Relaxed crystal structures

ZnB4Sb3 (P1), relaxed in r2SCAN+rVV10:
{"group": "P1", "cell": {"a": 5.435, "b": 5.367, "c": 45.353, "alpha": 88.86, "beta": 91.15, "gamma": 72.58}, "sites": [["B", "1a", 0.019, 0.33, 0], ["B", "1a", 0.3279, 0.0232, 0], ["B", "1a", 0.9816, 0.6705, 0], ["B", "1a", 0.6727, 0.9773, 0], ["B", "1a", 0.7868, 0.2111, 0.0192], ["B", "1a", 0.2229, 0.7802, 0.0192], ["B", "1a", 0.7776, 0.2204, 0.9808], ["B", "1a", 0.2138, 0.7894, 0.9808], ["B", "1a", 0.1103, 0.1023, 0.0312], ["B", "1a", 0.905, 0.8831, 0.0312], ["B", "1a", 0.0957, 0.1174, 0.9687], ["B", "1a", 0.89, 0.8981, 0.9687], ["B", "1a", -0.0342, 0.884, 0.7758], ["B", "1a", 0.2746, 0.5772, 0.7758], ["B", "1a", 0.9283, 0.2245, 0.7758], ["B", "1a", 0.6195, 0.5313, 0.7758], ["B", "1a", 0.7336, 0.7651, 0.7951], ["B", "1a", 0.1697, 0.3342, 0.7951], ["B", "1a", 0.7244, 0.7744, 0.7566], ["B", "1a", 0.1606, 0.3434, 0.7566], ["B", "1a", 0.0573, 0.6564, 0.8071], ["B", "1a", 0.8517, 0.4371, 0.8071], ["B", "1a", 0.0425, 0.6715, 0.7446], ["B", "1a", 0.8368, 0.4521, 0.7446], ["B", "1a", -0.0873, 0.438, 0.5516], ["B", "1a", 0.2216, 0.1311, 0.5516], ["B", "1a", 0.8752, 0.7785, 0.5516], ["B", "1a", 0.5663, 1.0854, 0.5516], ["B", "1a", 0.6804, 0.3191, 0.5709], ["B", "1a", 0.1166, 0.8881, 0.5709], ["B", "1a", 0.6711, 0.3286, 0.5324], ["B", "1a", 0.1077, 0.8971, 0.5324], ["B", "1a", 0.0043, 0.2104, 0.5829], ["B", "1a", 0.7985, 0.991, 0.5829], ["B", "1a", -0.011, 0.2249, 0.5204], ["B", "1a", 0.784, 1.0066, 0.5204], ["Sb", "1a", 0.5115, 0.489, 0.0468], ["Sb", "1a", 0.4891, 0.5116, 0.9531], ["Sb", "1a", 0.2182, 0.2293, 0.077], ["Sb", "1a", 0.819, 0.7344, 0.077], ["Sb", "1a", 0.1815, 0.2669, 0.923], ["Sb", "1a", 0.7825, 0.7706, 0.923], ["Sb", "1a", 0.4582, 0.043, 0.8227], ["Sb", "1a", 0.4359, 0.0656, 0.729], ["Sb", "1a", 0.1649, 0.784, 0.8528], ["Sb", "1a", 0.7659, 0.2875, 0.8528], ["Sb", "1a", 0.1282, 0.821, 0.6989], ["Sb", "1a", 0.7293, 0.3246, 0.6989], ["Sb", "1a", 0.4051, 0.597, 0.5985], ["Sb", "1a", 0.3829, 0.6196, 0.5047], ["Sb", "1a", 0.1118, 0.3378, 0.6286], ["Sb", "1a", 0.7128, 0.8415, 0.6286], ["Sb", "1a", 0.0745, 0.3749, 0.4747], ["Sb", "1a", 0.6774, 0.8782, 0.4747], ["Sb", "1a", 0.7852, 0.2177, 0.144], ["Sb", "1a", 0.2886, 0.7173, 0.1436], ["Zn", "1a", 0.5226, -0.0195, 0.1778], ["Zn", "1a", 0.066, 0.4384, 0.1774], ["Zn", "1a", 0.0665, -0.032, 0.1954], ["Zn", "1a", 0.5295, 0.4411, 0.1956], ["Zn", "1a", 0.3037, 0.1985, 0.2265], ["Sb", "1a", 0.8068, 0.6955, 0.2264], ["Zn", "1a", 0.0817, -0.048, 0.2575], ["Zn", "1a", 0.5448, 0.4259, 0.2576], ["Zn", "1a", 0.5462, -0.045, 0.2753], ["Zn", "1a", 0.0892, 0.4137, 0.2755], ["Sb", "1a", 0.8254, 0.177, 0.309], ["Sb", "1a", 0.3252, 0.6765, 0.3096], ["Sb", "1a", 0.359, 1.1411, 0.3696], ["Sb", "1a", 0.8158, 0.681, 0.3691], ["Sb", "1a", 0.6256, 0.3822, 0.4117], ["Sb", "1a", 0.0798, 0.9248, 0.4114]]}

ZnB4Sb3 (P-1), relaxed in r2SCAN+rVV10:
{"group": "P-1", "cell": {"a": 6.367, "b": 8.259, "c": 16.575, "alpha": 97.03, "beta": 95.06, "gamma": 90.26}, "sites": [["Zn", "2i", 0.0885, 0.3171, 0.177], ["Zn", "2i", 0.2757, 0.0252, 0.1687], ["Zn", "2i", 0.3557, 0.3754, 0.7993], ["B", "2i", 0.013, 0.6643, 0.567], ["B", "2i", 0.016, 0.4597, 0.5989], ["B", "2i", 0.1488, 0.6671, 0.4763], ["B", "2i", 0.16, 0.3334, 0.5264], ["B", "2i", 0.2092, 0.4605, 0.4493], ["B", "2i", 0.2299, 0.54, 0.5545], ["B", "2i", 0.2652, 0.0156, 0.4499], ["B", "2i", 0.2946, 0.9873, 0.5552], ["B", "2i", 0.3385, 0.8221, 0.4763], ["B", "2i", 0.3526, 0.1798, 0.5268], ["B", "2i", 0.4685, 0.9119, 0.4014], ["B", "2i", 0.4819, 0.1306, 0.4337], ["Sb", "2i", 0.0154, 0.5864, 0.2704], ["Sb", "2i", 0.0315, 0.9224, 0.6249], ["Sb", "2i", 0.0392, 0.335, 0.0186], ["Sb", "2i", 0.1488, 0.9491, 0.7984], ["Sb", "2i", 0.2953, 0.9242, 0.0123], ["Sb", "2i", 0.3702, 0.8068, 0.2704], ["Sb", "2i", 0.4343, 0.3485, 0.9548], ["Sb", "2i", 0.4779, 0.6921, 0.7911], ["Sb", "2i", 0.4748, 0.3607, 0.3777]]}
